Relaxed structures from a DFT study of the CsCl-type NiAl(110) / 3.4 Cl atoms per nm² / CsCl-type NiAl(110) junction

They can include metastable forms and reference structures, such as a clean host or a free molecule. Learned potentials proposed many of the starting structures, and made any amorphous part.

The stack (Al53Cl2Ni53), relaxed in r2SCAN under constraints:
108
Lattice="7.0148 0 0 2.3382 8.267 0 0 0 34" pbc="T T F"
Ni 3.507 0 6.5
Al 5.846 0.827 6.5
Ni 1.169 1.653 6.5
Al 3.507 2.48 6.5
Ni 5.846 3.307 6.5
Al 1.169 4.133 6.5
Ni 3.507 4.96 6.5
Al 5.846 5.787 6.5
Ni 8.184 6.614 6.5
Al 3.507 7.44 6.5
Ni 0 0 8.525
Al 2.338 0.827 8.525
Ni 4.676 1.653 8.525
Al 7.015 2.48 8.525
Ni 2.338 3.307 8.525
Al 4.676 4.133 8.525
Ni 7.015 4.96 8.525
Al 2.338 5.787 8.525
Ni 4.676 6.614 8.525
Al 7.015 7.44 8.525
Ni 3.526 0.01 10.543
Al 5.863 0.819 10.542
Ni 1.178 1.666 10.54
Al 3.509 2.482 10.545
Ni 5.846 3.308 10.538
Al 8.183 4.135 10.545
Ni 3.498 4.951 10.54
Al 5.829 5.798 10.542
Ni 8.165 6.606 10.543
Al 3.508 7.442 10.556
Al 2.34 0.79 12.541
Ni 4.699 1.634 12.545
Ni 6.994 4.986 12.546
Al 2.337 5.829 12.542
Ni 7.016 0.026 12.61
Al 6.992 2.498 12.578
Ni 2.339 3.31 12.598
Al 4.7 4.122 12.577
Ni 4.676 6.593 12.611
Al 7.015 7.443 12.596
Ni 1.228 1.593 14.52
Al 3.521 2.401 14.472
Al 8.173 4.219 14.472
Ni 3.45 5.028 14.522
Al 5.837 0.781 14.617
Al 5.855 5.84 14.618
Al 3.507 7.444 14.64
Ni 3.485 0.043 14.656
Ni 8.205 6.577 14.657
Cl 7.369 2.97 16.188
Cl 4.347 3.654 16.176
Ni 7.006 -0.001 16.673
Al 2.295 0.78 16.713
Ni 4.585 1.492 16.719
Ni 7.102 5.134 16.724
Al 2.38 5.846 16.716
Ni 4.682 6.627 16.674
Al 7.014 7.447 16.704
Ni 3.5 0.045 18.742
Al 5.867 0.85 18.71
Al 5.822 5.788 18.712
Ni 8.188 6.592 18.743
Al 3.506 7.452 18.722
Ni 1.197 1.626 18.832
Al 3.499 2.509 18.755
Al 1.176 4.129 18.759
Ni 3.479 5.01 18.831
Ni 5.844 3.32 18.857
Al 7.014 7.454 20.749
Ni 7.009 0.003 20.759
Al 2.343 0.833 20.79
Ni 4.68 1.653 20.779
Al 7.012 2.49 20.78
Ni 2.338 3.319 20.785
Al 4.679 4.15 20.78
Ni 7.01 4.988 20.781
Al 2.333 5.806 20.79
Ni 4.68 6.637 20.758
Ni 3.51 0.007 22.798
Al 5.85 0.839 22.794
Ni 1.174 1.679 22.809
Al 3.511 2.49 22.799
Ni 5.846 3.322 22.806
Al 8.181 4.153 22.799
Ni 3.503 4.965 22.809
Al 5.841 5.804 22.795
Ni 8.182 6.636 22.798
Al 3.507 7.455 22.794
Ni 7.015 0.016 24.818
Al 2.339 0.843 24.818
Ni 4.677 1.669 24.818
Al 7.015 2.496 24.818
Ni 2.339 3.323 24.818
Al 4.677 4.15 24.818
Ni 7.015 4.976 24.818
Al 2.339 5.803 24.818
Ni 4.677 6.63 24.818
Al 7.015 7.456 24.818
Ni 3.508 0.016 26.843
Al 5.846 0.843 26.843
Ni 1.17 1.669 26.843
Al 3.508 2.496 26.843
Ni 5.846 3.323 26.843
Al 8.184 4.15 26.843
Ni 3.508 4.976 26.843
Al 5.846 5.803 26.843
Ni 8.184 6.63 26.843
Al 3.508 7.456 26.843

The stack (Al53Cl2Ni53), relaxed in r2SCAN under constraints:
108
Lattice="7.0148 0 0 2.3382 8.267 0 0 0 34" pbc="T T F"
Ni 3.507 0 6.5
Al 5.846 0.827 6.5
Ni 1.169 1.653 6.5
Al 3.507 2.48 6.5
Ni 5.846 3.307 6.5
Al 1.169 4.133 6.5
Ni 3.507 4.96 6.5
Al 5.846 5.787 6.5
Ni 8.184 6.614 6.5
Al 3.507 7.44 6.5
Ni 0 0 8.525
Al 2.338 0.827 8.525
Ni 4.676 1.653 8.525
Al 7.015 2.48 8.525
Ni 2.338 3.307 8.525
Al 4.676 4.133 8.525
Ni 7.015 4.96 8.525
Al 2.338 5.787 8.525
Ni 4.676 6.614 8.525
Al 7.015 7.44 8.525
Al 5.85 0.824 10.548
Ni 1.174 1.663 10.533
Al 3.511 2.475 10.544
Ni 5.846 3.306 10.536
Al 8.18 4.138 10.544
Ni 3.503 4.95 10.534
Al 5.841 5.789 10.548
Ni 8.181 6.621 10.545
Al 3.507 7.44 10.548
Ni 5.848 8.259 10.545
Al 2.343 0.819 12.552
Ni 4.681 1.638 12.562
Al 7.012 2.476 12.562
Ni 2.338 3.306 12.557
Al 4.679 4.136 12.562
Ni 7.01 4.973 12.562
Al 2.333 5.792 12.552
Ni 4.681 6.623 12.584
Al 7.015 7.439 12.593
Ni 9.348 8.256 12.584
Ni 1.197 1.614 14.509
Ni 5.845 3.306 14.485
Ni 3.479 4.997 14.51
Ni 3.501 0.032 14.6
Al 5.868 0.837 14.631
Al 3.5 2.495 14.585
Al 1.176 4.116 14.585
Al 5.822 5.774 14.631
Ni 8.189 6.579 14.6
Al 3.507 7.439 14.62
Al 2.296 0.773 16.627
Ni 4.586 1.485 16.62
Ni 7.104 5.127 16.62
Al 2.381 5.838 16.627
Al 7.015 7.439 16.637
Ni 4.684 6.62 16.667
Ni 9.346 8.258 16.667
Cl 7.361 2.963 17.157
Cl 4.34 3.648 17.163
Ni 3.485 0.038 18.684
Al 5.837 0.775 18.723
Al 5.854 5.835 18.723
Ni 8.205 6.572 18.684
Al 3.507 7.439 18.7
Ni 1.227 1.588 18.82
Ni 3.449 5.022 18.821
Al 3.52 2.396 18.869
Al 8.171 4.214 18.868
Ni 7.015 0.021 20.729
Ni 2.338 3.305 20.742
Ni 4.675 6.587 20.729
Al 7.014 7.438 20.743
Al 2.339 0.785 20.799
Ni 4.698 1.628 20.795
Al 6.991 2.493 20.763
Al 4.699 4.116 20.763
Ni 6.992 4.98 20.794
Al 2.336 5.824 20.799
Ni 3.525 0.006 22.796
Al 5.862 0.814 22.797
Ni 1.177 1.661 22.8
Al 3.507 2.477 22.794
Ni 5.845 3.304 22.801
Al 8.182 4.13 22.794
Ni 3.497 4.946 22.8
Al 5.828 5.793 22.797
Ni 8.164 6.602 22.796
Al 3.507 7.437 22.784
Al 2.337 0.823 24.814
Ni 4.675 1.65 24.814
Al 7.014 2.476 24.814
Ni 2.337 3.303 24.814
Al 4.675 4.13 24.814
Ni 7.014 4.957 24.814
Al 2.337 5.783 24.814
Ni 4.675 6.61 24.814
Al 7.014 7.437 24.814
Ni 2.337 8.263 24.814
Al 5.844 0.823 26.839
Ni 1.168 1.65 26.839
Al 3.506 2.476 26.839
Ni 5.844 3.303 26.839
Al 1.168 4.13 26.839
Ni 3.506 4.957 26.839
Al 5.844 5.783 26.839
Ni 8.183 6.61 26.839
Al 3.506 7.437 26.839
Ni 5.844 8.263 26.839

The stack (Al52Cl2Ni52), relaxed in r2SCAN under constraints:
106
Lattice="7.0148 0 0 2.3382 8.267 0 0 0 34" pbc="T T F"
Ni 3.507 0 6.5
Al 5.846 0.827 6.5
Ni 1.169 1.653 6.5
Al 3.507 2.48 6.5
Ni 5.846 3.307 6.5
Al 1.169 4.133 6.5
Ni 3.507 4.96 6.5
Al 5.846 5.787 6.5
Ni 8.184 6.614 6.5
Al 3.507 7.44 6.5
Ni 0 0 8.525
Al 2.338 0.827 8.525
Ni 4.676 1.653 8.525
Al 7.015 2.48 8.525
Ni 2.338 3.307 8.525
Al 4.676 4.133 8.525
Ni 7.015 4.96 8.525
Al 2.338 5.787 8.525
Ni 4.676 6.614 8.525
Al 7.015 7.44 8.525
Ni 3.489 0.008 10.542
Al 5.826 0.839 10.526
Al 3.498 2.485 10.528
Ni 3.512 4.94 10.539
Al 5.85 5.775 10.515
Al 3.51 7.43 10.525
Ni 1.162 1.657 10.589
Ni 5.859 3.311 10.562
Al 1.178 4.125 10.552
Ni 8.185 6.607 10.564
Ni 7.002 0.009 12.387
Ni 4.619 1.709 12.507
Ni 7.011 4.951 12.542
Ni 4.702 6.566 12.488
Al 6.982 7.433 12.53
Al 2.341 0.809 12.618
Ni 2.373 3.298 12.584
Al 4.689 4.126 12.571
Al 2.369 5.793 12.583
Al 7.011 2.473 12.657
Al 5.832 5.801 14.515
Ni 5.859 3.398 14.628
Al 8.202 4.232 14.567
Ni 3.538 4.941 14.562
Cl 8.153 8.038 14.578
Al 3.556 2.504 14.677
Cl 1.729 0.268 14.928
Al 2.396 6.055 16.49
Ni 4.763 6.818 16.454
Al 7.184 2.659 16.571
Ni 2.401 3.647 16.607
Al 4.764 4.421 16.6
Ni 7.079 5.258 16.591
Al 6.989 7.805 16.614
Ni 2.55 1.153 16.693
Ni 4.838 2.043 16.697
Al 3.656 7.848 18.442
Ni 8.3 6.941 18.518
Al 6.021 1.14 18.573
Al 3.6 2.82 18.587
Ni 5.97 3.636 18.588
Al 1.269 4.478 18.603
Ni 3.594 5.348 18.552
Al 5.933 6.132 18.567
Ni 3.702 0.371 18.677
Ni 1.299 2.031 18.65
Ni 0.159 0.332 20.569
Al 2.473 1.171 20.632
Ni 4.812 2.01 20.603
Al 7.14 2.823 20.62
Ni 2.456 3.65 20.62
Al 4.783 4.487 20.589
Ni 7.119 5.306 20.593
Al 2.453 6.139 20.584
Ni 4.786 6.968 20.558
Al 7.157 7.775 20.611
Ni 3.639 0.339 22.65
Al 5.978 1.164 22.615
Al 3.631 2.822 22.63
Ni 5.958 3.644 22.622
Al 1.283 4.48 22.624
Ni 3.615 5.295 22.62
Al 5.958 6.13 22.615
Ni 8.307 6.959 22.633
Al 3.634 7.776 22.614
Ni 1.292 1.991 22.653
Ni 0.127 0.347 24.645
Al 2.465 1.173 24.645
Ni 4.803 2 24.645
Al 7.141 2.827 24.645
Ni 2.465 3.653 24.645
Al 4.803 4.48 24.645
Ni 7.141 5.307 24.645
Al 2.465 6.133 24.645
Ni 4.803 6.96 24.645
Al 7.141 7.787 24.645
Ni 3.634 0.347 26.67
Al 5.972 1.173 26.67
Ni 1.296 2 26.67
Al 3.634 2.827 26.67
Ni 5.972 3.653 26.67
Al 1.296 4.48 26.67
Ni 3.634 5.307 26.67
Al 5.972 6.133 26.67
Ni 8.311 6.96 26.67
Al 3.634 7.787 26.67

The stack (Al53Cl2Ni53), relaxed in r2SCAN under constraints:
108
Lattice="7.0148 0 0 2.3382 8.267 0 0 0 34" pbc="T T F"
Ni 3.507 0 6.5
Al 5.846 0.827 6.5
Ni 1.169 1.653 6.5
Al 3.507 2.48 6.5
Ni 5.846 3.307 6.5
Al 1.169 4.133 6.5
Ni 3.507 4.96 6.5
Al 5.846 5.787 6.5
Ni 8.184 6.614 6.5
Al 3.507 7.44 6.5
Ni 0 0 8.525
Al 2.338 0.827 8.525
Ni 4.676 1.653 8.525
Al 7.015 2.48 8.525
Ni 2.338 3.307 8.525
Al 4.676 4.133 8.525
Ni 7.015 4.96 8.525
Al 2.338 5.787 8.525
Ni 4.676 6.614 8.525
Al 7.015 7.44 8.525
Al 5.853 0.821 10.547
Ni 1.179 1.666 10.525
Ni 5.842 3.305 10.522
Al 8.179 4.142 10.549
Ni 3.502 4.958 10.543
Al 5.842 5.792 10.548
Al 3.508 7.441 10.544
Ni 5.855 8.265 10.547
Al 3.513 2.479 10.553
Ni 8.18 6.62 10.553
Al 2.343 0.814 12.54
Al 7.026 2.468 12.536
Ni 4.707 1.628 12.578
Ni 2.333 3.318 12.58
Al 4.675 4.14 12.555
Ni 6.991 4.97 12.573
Al 2.323 5.801 12.566
Ni 4.683 6.638 12.579
Al 7.017 7.431 12.604
Ni 2.34 8.25 12.588
Ni 5.874 3.279 14.443
Ni 1.194 1.591 14.497
Al 3.504 2.435 14.509
Ni 3.479 5.001 14.5
Ni 3.476 0.024 14.623
Al 5.858 0.805 14.643
Al 8.167 4.15 14.566
Al 5.811 5.792 14.643
Al 3.505 7.428 14.634
Ni 8.184 6.593 14.668
Al 2.268 0.816 16.684
Cl 6.462 3.032 16.68
Cl 3.448 3.349 16.679
Ni 7.068 5.18 16.688
Al 2.374 5.812 16.685
Ni 4.685 6.639 16.685
Al 7.001 7.582 16.685
Ni 2.37 8.208 16.683
Ni 3.481 0.032 18.745
Al 5.863 0.812 18.723
Al 5.815 5.799 18.727
Ni 8.187 6.6 18.701
Al 3.508 7.434 18.734
Al 8.175 4.155 18.802
Ni 1.2 1.597 18.87
Al 3.51 2.444 18.856
Ni 5.88 3.288 18.92
Ni 3.486 5.009 18.869
Al 2.349 0.821 20.828
Ni 4.713 1.635 20.789
Al 7.032 2.476 20.83
Ni 2.34 3.324 20.788
Al 4.683 4.146 20.812
Ni 6.999 4.977 20.795
Al 2.329 5.808 20.803
Ni 4.689 6.644 20.79
Al 7.022 7.439 20.764
Ni 2.345 8.257 20.779
Ni 3.523 0.004 22.821
Al 5.86 0.828 22.82
Ni 1.186 1.673 22.843
Al 3.521 2.485 22.814
Ni 5.849 3.311 22.845
Al 8.187 4.148 22.819
Ni 3.51 4.964 22.824
Al 5.849 5.798 22.82
Ni 8.187 6.627 22.815
Al 3.514 7.448 22.824
Ni 0.008 0.006 24.843
Al 2.346 0.833 24.843
Ni 4.685 1.659 24.843
Al 7.023 2.486 24.843
Ni 2.346 3.313 24.843
Al 4.685 4.14 24.843
Ni 7.023 4.966 24.843
Al 2.346 5.793 24.843
Ni 4.685 6.62 24.843
Al 7.023 7.446 24.843
Ni 3.515 0.006 26.867
Al 5.854 0.833 26.867
Ni 1.177 1.659 26.867
Al 3.515 2.486 26.867
Ni 5.854 3.313 26.867
Al 1.177 4.14 26.867
Ni 3.515 4.966 26.867
Al 5.854 5.793 26.867
Ni 8.192 6.62 26.867
Al 3.515 7.446 26.867

The stack (Al48Cl2Ni48), relaxed in r2SCAN under constraints:
98
Lattice="7.0148 0 0 2.3382 8.267 0 0 0 34" pbc="T T F"
Ni 3.507 0 6.5
Al 5.846 0.827 6.5
Ni 1.169 1.653 6.5
Al 3.507 2.48 6.5
Ni 5.846 3.307 6.5
Al 1.169 4.133 6.5
Ni 3.507 4.96 6.5
Al 5.846 5.787 6.5
Ni 8.184 6.614 6.5
Al 3.507 7.44 6.5
Ni 0 0 8.525
Al 2.338 0.827 8.525
Ni 4.676 1.653 8.525
Al 7.015 2.48 8.525
Ni 2.338 3.307 8.525
Al 4.676 4.133 8.525
Ni 7.015 4.96 8.525
Al 2.338 5.787 8.525
Ni 4.676 6.614 8.525
Al 7.015 7.44 8.525
Ni 3.517 0.01 10.525
Ni 1.164 1.65 10.521
Al 3.502 2.486 10.549
Ni 5.84 3.304 10.544
Al 8.179 4.137 10.548
Al 5.845 5.786 10.543
Ni 8.193 6.611 10.548
Al 3.514 7.433 10.547
Al 5.85 0.825 10.553
Ni 3.502 4.964 10.553
Al 2.346 0.811 12.535
Al 7.016 7.424 12.54
Ni 4.668 1.66 12.583
Al 7.011 2.482 12.556
Ni 2.31 3.313 12.572
Al 4.657 4.143 12.567
Ni 7.017 4.98 12.58
Al 2.337 5.774 12.605
Ni 4.675 6.59 12.588
Ni 2.366 8.237 12.575
Ni 1.194 1.617 14.443
Al 5.839 0.774 14.507
Ni 5.813 3.343 14.502
Ni 5.864 8.198 14.498
Al 3.486 2.493 14.566
Al 8.146 4.132 14.645
Al 5.839 5.769 14.636
Ni 8.148 6.63 14.625
Al 3.514 7.414 14.642
Ni 3.504 4.936 14.671
Cl 1.775 1.385 16.677
Cl 5.77 1.686 16.669
Ni 2.394 3.528 16.692
Al 4.713 4.159 16.691
Ni 7.021 4.986 16.685
Al 2.322 5.93 16.69
Ni 4.707 6.56 16.682
Al 6.944 7.43 16.687
Al 8.151 4.146 18.727
Ni 3.508 4.947 18.705
Al 5.843 5.782 18.734
Ni 8.154 6.647 18.749
Al 3.52 7.426 18.722
Al 3.497 2.504 18.8
Al 5.844 0.794 18.853
Ni 1.197 1.635 18.921
Ni 5.823 3.359 18.877
Ni 5.87 8.211 18.871
Al 2.352 0.825 20.824
Ni 4.677 1.672 20.793
Al 7.018 2.496 20.81
Ni 2.322 3.323 20.804
Al 4.665 4.158 20.805
Ni 7.027 4.992 20.794
Al 2.344 5.787 20.767
Ni 4.68 6.609 20.786
Al 7.024 7.436 20.824
Ni 2.367 8.251 20.795
Ni 3.514 0.011 22.818
Al 5.852 0.838 22.818
Ni 1.176 1.664 22.818
Al 3.514 2.491 22.818
Ni 5.852 3.318 22.818
Al 1.176 4.145 22.818
Ni 3.514 4.971 22.818
Al 5.852 5.798 22.818
Ni 8.191 6.625 22.818
Al 3.514 7.451 22.818
Ni 0.007 0.011 24.843
Al 2.345 0.838 24.843
Ni 4.683 1.664 24.843
Al 7.021 2.491 24.843
Ni 2.345 3.318 24.843
Al 4.683 4.145 24.843
Ni 7.021 4.971 24.843
Al 2.345 5.798 24.843
Ni 4.683 6.625 24.843
Al 7.021 7.451 24.843

The stack (Al53Cl2Ni53), relaxed in r2SCAN under constraints:
108
Lattice="7.0148 0 0 2.3382 8.267 0 0 0 34" pbc="T T F"
Ni 3.507 0 6.5
Al 5.846 0.827 6.5
Ni 1.169 1.653 6.5
Al 3.507 2.48 6.5
Ni 5.846 3.307 6.5
Al 1.169 4.133 6.5
Ni 3.507 4.96 6.5
Al 5.846 5.787 6.5
Ni 8.184 6.614 6.5
Al 3.507 7.44 6.5
Ni 0 0 8.525
Al 2.338 0.827 8.525
Ni 4.676 1.653 8.525
Al 7.015 2.48 8.525
Ni 2.338 3.307 8.525
Al 4.676 4.133 8.525
Ni 7.015 4.96 8.525
Al 2.338 5.787 8.525
Ni 4.676 6.614 8.525
Al 7.015 7.44 8.525
Al 3.501 2.471 10.544
Ni 5.85 3.308 10.517
Ni 3.501 4.951 10.529
Al 5.852 5.781 10.53
Ni 5.835 8.259 10.547
Al 5.836 0.825 10.554
Ni 1.159 1.645 10.551
Al 1.17 4.129 10.559
Ni 8.19 6.618 10.551
Al 3.501 7.439 10.553
Al 4.69 4.105 12.537
Ni 4.7 6.574 12.536
Ni 6.993 0.001 12.607
Al 2.34 0.806 12.574
Ni 4.652 1.661 12.589
Al 6.996 2.472 12.556
Ni 2.343 3.27 12.598
Ni 6.992 4.968 12.582
Al 2.345 5.777 12.565
Al 6.983 7.455 12.566
Al 8.171 4.123 14.52
Ni 3.616 4.937 14.473
Ni 8.133 6.662 14.472
Al 3.554 7.414 14.53
Al 5.807 0.846 14.614
Ni 1.129 1.61 14.56
Ni 5.818 3.252 14.586
Ni 3.493 0.002 14.697
Al 3.463 2.484 14.661
Al 5.864 5.768 14.66
Cl 2.2 6.898 16.649
Al 2.269 0.894 16.685
Ni 4.633 1.706 16.694
Al 7.005 2.322 16.696
Al 4.658 4.124 16.659
Ni 4.716 6.558 16.711
Al 6.902 7.509 16.7
Cl 1.374 4.217 16.822
Al 3.382 2.519 18.723
Ni 5.725 3.213 18.726
Al 5.933 5.698 18.733
Ni 5.813 8.262 18.702
Al 5.799 0.837 18.761
Ni 1.132 1.548 18.797
Ni 3.659 4.958 18.836
Al 3.541 7.405 18.845
Ni 8.11 6.71 18.888
Ni 8.141 4.124 18.96
Al 7.011 2.517 20.736
Al 2.313 5.725 20.737
Al 2.327 0.8 20.806
Ni 4.64 1.656 20.785
Ni 2.359 3.255 20.848
Al 4.683 4.106 20.812
Ni 4.69 6.573 20.831
Al 6.976 7.452 20.811
Ni 9.324 8.263 20.783
Ni 6.975 4.984 20.878
Al 5.831 0.826 22.809
Ni 1.139 1.648 22.806
Al 3.5 2.466 22.833
Ni 5.853 3.299 22.834
Al 8.178 4.125 22.831
Ni 3.485 4.95 22.826
Al 5.836 5.782 22.848
Ni 8.195 6.613 22.802
Al 3.494 7.432 22.81
Ni 5.831 8.261 22.828
Al 2.329 0.819 24.842
Ni 4.667 1.646 24.842
Al 7.005 2.473 24.842
Ni 2.329 3.299 24.842
Al 4.667 4.126 24.842
Ni 7.005 4.953 24.842
Al 2.329 5.779 24.842
Ni 4.667 6.606 24.842
Al 7.005 7.433 24.842
Ni 9.344 8.26 24.842
Al 5.836 0.819 26.867
Ni 1.16 1.646 26.867
Al 3.498 2.473 26.867
Ni 5.836 3.299 26.867
Al 8.174 4.126 26.867
Ni 3.498 4.953 26.867
Al 5.836 5.779 26.867
Ni 8.174 6.606 26.867
Al 3.498 7.433 26.867
Ni 5.836 8.26 26.867

The stack (Al52Cl2Ni52), relaxed in r2SCAN under constraints:
106
Lattice="7.0148 0 0 2.3382 8.267 0 0 0 34" pbc="T T F"
Ni 3.507 0 6.5
Al 5.846 0.827 6.5
Ni 1.169 1.653 6.5
Al 3.507 2.48 6.5
Ni 5.846 3.307 6.5
Al 1.169 4.133 6.5
Ni 3.507 4.96 6.5
Al 5.846 5.787 6.5
Ni 8.184 6.614 6.5
Al 3.507 7.44 6.5
Ni 0 0 8.525
Al 2.338 0.827 8.525
Ni 4.676 1.653 8.525
Al 7.015 2.48 8.525
Ni 2.338 3.307 8.525
Al 4.676 4.133 8.525
Ni 7.015 4.96 8.525
Al 2.338 5.787 8.525
Ni 4.676 6.614 8.525
Al 7.015 7.44 8.525
Ni 3.51 0.013 10.532
Al 5.847 0.821 10.535
Ni 1.17 1.647 10.534
Ni 5.83 3.303 10.55
Al 1.174 4.124 10.548
Al 5.836 5.786 10.533
Ni 8.181 6.599 10.542
Al 3.497 2.483 10.554
Ni 3.513 4.95 10.56
Al 3.515 7.436 10.551
Ni 4.672 1.617 12.524
Ni 7.001 4.982 12.53
Ni 7.004 0.001 12.555
Al 2.348 0.837 12.584
Al 6.99 2.494 12.557
Ni 2.323 3.302 12.592
Al 4.68 4.074 12.648
Al 2.361 5.801 12.554
Ni 4.696 6.577 12.573
Al 7.018 7.434 12.55
Al 5.818 0.834 14.53
Ni 1.12 1.589 14.526
Al 8.209 4.23 14.472
Ni 5.871 8.259 14.547
Ni 3.482 5.03 14.588
Al 5.852 5.824 14.606
Ni 8.214 6.61 14.607
Al 3.546 7.457 14.562
Cl 3.748 3.11 16.002
Cl 6.93 3.124 15.982
Ni 0.148 0.12 16.558
Al 2.461 1.018 16.551
Al 2.485 5.955 16.641
Ni 4.793 6.781 16.596
Al 7.115 7.723 16.606
Ni 7.145 5.306 16.678
Al 6.031 1.131 18.537
Al 3.696 2.818 18.487
Ni 3.634 0.329 18.617
Al 1.358 4.391 18.631
Al 5.985 6.076 18.626
Ni 8.331 6.892 18.591
Al 3.659 7.72 18.607
Ni 1.391 1.885 18.691
Ni 6.042 3.623 18.722
Ni 3.688 5.285 18.694
Ni 0.172 0.303 20.628
Ni 4.86 1.962 20.571
Al 7.207 2.778 20.636
Ni 2.549 3.605 20.613
Al 4.87 4.44 20.648
Ni 7.205 5.278 20.65
Al 2.511 6.094 20.641
Ni 4.855 6.933 20.641
Al 7.193 7.753 20.614
Al 2.523 1.131 20.657
Al 6.02 1.136 22.64
Al 3.7 2.779 22.642
Al 1.362 4.438 22.65
Ni 8.364 6.927 22.649
Ni 3.685 0.294 22.657
Ni 1.353 1.965 22.673
Ni 6.039 3.608 22.666
Ni 3.694 5.261 22.66
Al 6.03 6.092 22.659
Al 3.684 7.746 22.659
Ni 0.183 0.301 24.674
Al 2.521 1.128 24.674
Ni 4.859 1.954 24.674
Al 7.198 2.781 24.674
Ni 2.521 3.608 24.674
Al 4.859 4.435 24.674
Ni 7.198 5.261 24.674
Al 2.521 6.088 24.674
Ni 4.859 6.915 24.674
Al 7.198 7.741 24.674
Ni 3.69 0.301 26.698
Al 6.029 1.128 26.698
Ni 1.352 1.954 26.698
Al 3.69 2.781 26.698
Ni 6.029 3.608 26.698
Al 1.352 4.435 26.698
Ni 3.69 5.261 26.698
Al 6.029 6.088 26.698
Ni 8.367 6.915 26.698
Al 3.69 7.741 26.698

The stack (Al47Cl2Ni47), relaxed in r2SCAN under constraints:
96
Lattice="7.0148 0 0 2.3382 8.267 0 0 0 34" pbc="T T F"
Ni 3.507 0 6.5
Al 5.846 0.827 6.5
Ni 1.169 1.653 6.5
Al 3.507 2.48 6.5
Ni 5.846 3.307 6.5
Al 1.169 4.133 6.5
Ni 3.507 4.96 6.5
Al 5.846 5.787 6.5
Ni 8.184 6.614 6.5
Al 3.507 7.44 6.5
Ni 0 0 8.525
Al 2.338 0.827 8.525
Ni 4.676 1.653 8.525
Al 7.015 2.48 8.525
Ni 2.338 3.307 8.525
Al 4.676 4.133 8.525
Ni 7.015 4.96 8.525
Al 2.338 5.787 8.525
Ni 4.676 6.614 8.525
Al 7.015 7.44 8.525
Ni 3.497 0.003 10.536
Al 5.844 0.833 10.521
Al 3.494 2.48 10.548
Ni 5.838 3.308 10.548
Al 1.175 4.14 10.549
Al 5.846 5.786 10.53
Ni 8.204 6.618 10.537
Ni 1.173 1.644 10.55
Ni 3.504 4.962 10.561
Al 3.519 7.433 10.559
Ni 7 0.047 12.503
Ni 4.677 1.645 12.543
Al 7.021 2.519 12.541
Al 7.015 7.443 12.539
Al 2.332 0.772 12.637
Ni 2.332 3.316 12.574
Al 4.676 4.103 12.568
Ni 7.012 5.003 12.559
Ni 4.717 6.547 12.554
Al 2.351 5.844 12.65
Al 5.906 0.857 14.464
Ni 1.123 1.795 14.538
Al 3.472 2.375 14.603
Al 8.179 4.204 14.584
Ni 3.549 4.802 14.581
Al 5.849 5.689 14.588
Ni 5.829 3.24 14.668
Cl 3.517 7.344 15.76
Cl 6.959 7.706 15.75
Ni 2.346 3.288 16.565
Ni 2.164 0.855 16.699
Ni 4.644 1.631 16.654
Al 7.069 2.263 16.67
Al 4.656 4.085 16.672
Ni 7.004 4.698 16.659
Al 2.244 5.656 16.741
Al 3.422 2.344 18.611
Ni 5.809 3.145 18.636
Al 5.834 5.706 18.602
Al 3.506 7.368 18.615
Al 5.806 0.664 18.654
Al 8.137 3.997 18.692
Ni 3.46 4.857 18.703
Ni 1.103 1.537 18.795
Ni 8.189 6.457 18.753
Ni 5.803 8.188 18.772
Al 2.309 0.712 20.726
Ni 4.638 1.556 20.69
Al 6.967 2.377 20.713
Ni 2.321 3.196 20.686
Al 4.659 4.017 20.676
Ni 6.983 4.868 20.701
Al 2.314 5.668 20.72
Ni 4.647 6.487 20.681
Al 6.98 7.332 20.699
Ni 2.309 8.143 20.702
Al 5.813 0.712 22.716
Ni 1.137 1.539 22.716
Al 3.475 2.366 22.716
Ni 5.813 3.192 22.716
Al 1.137 4.019 22.716
Ni 3.475 4.846 22.716
Al 5.813 5.673 22.716
Ni 8.151 6.499 22.716
Al 3.475 7.326 22.716
Ni 5.813 8.153 22.716
Al 2.306 0.712 24.741
Ni 4.644 1.539 24.741
Al 6.982 2.366 24.741
Ni 2.306 3.192 24.741
Al 4.644 4.019 24.741
Ni 6.982 4.846 24.741
Al 2.306 5.673 24.741
Ni 4.644 6.499 24.741
Al 6.982 7.326 24.741
Ni 2.306 8.153 24.741
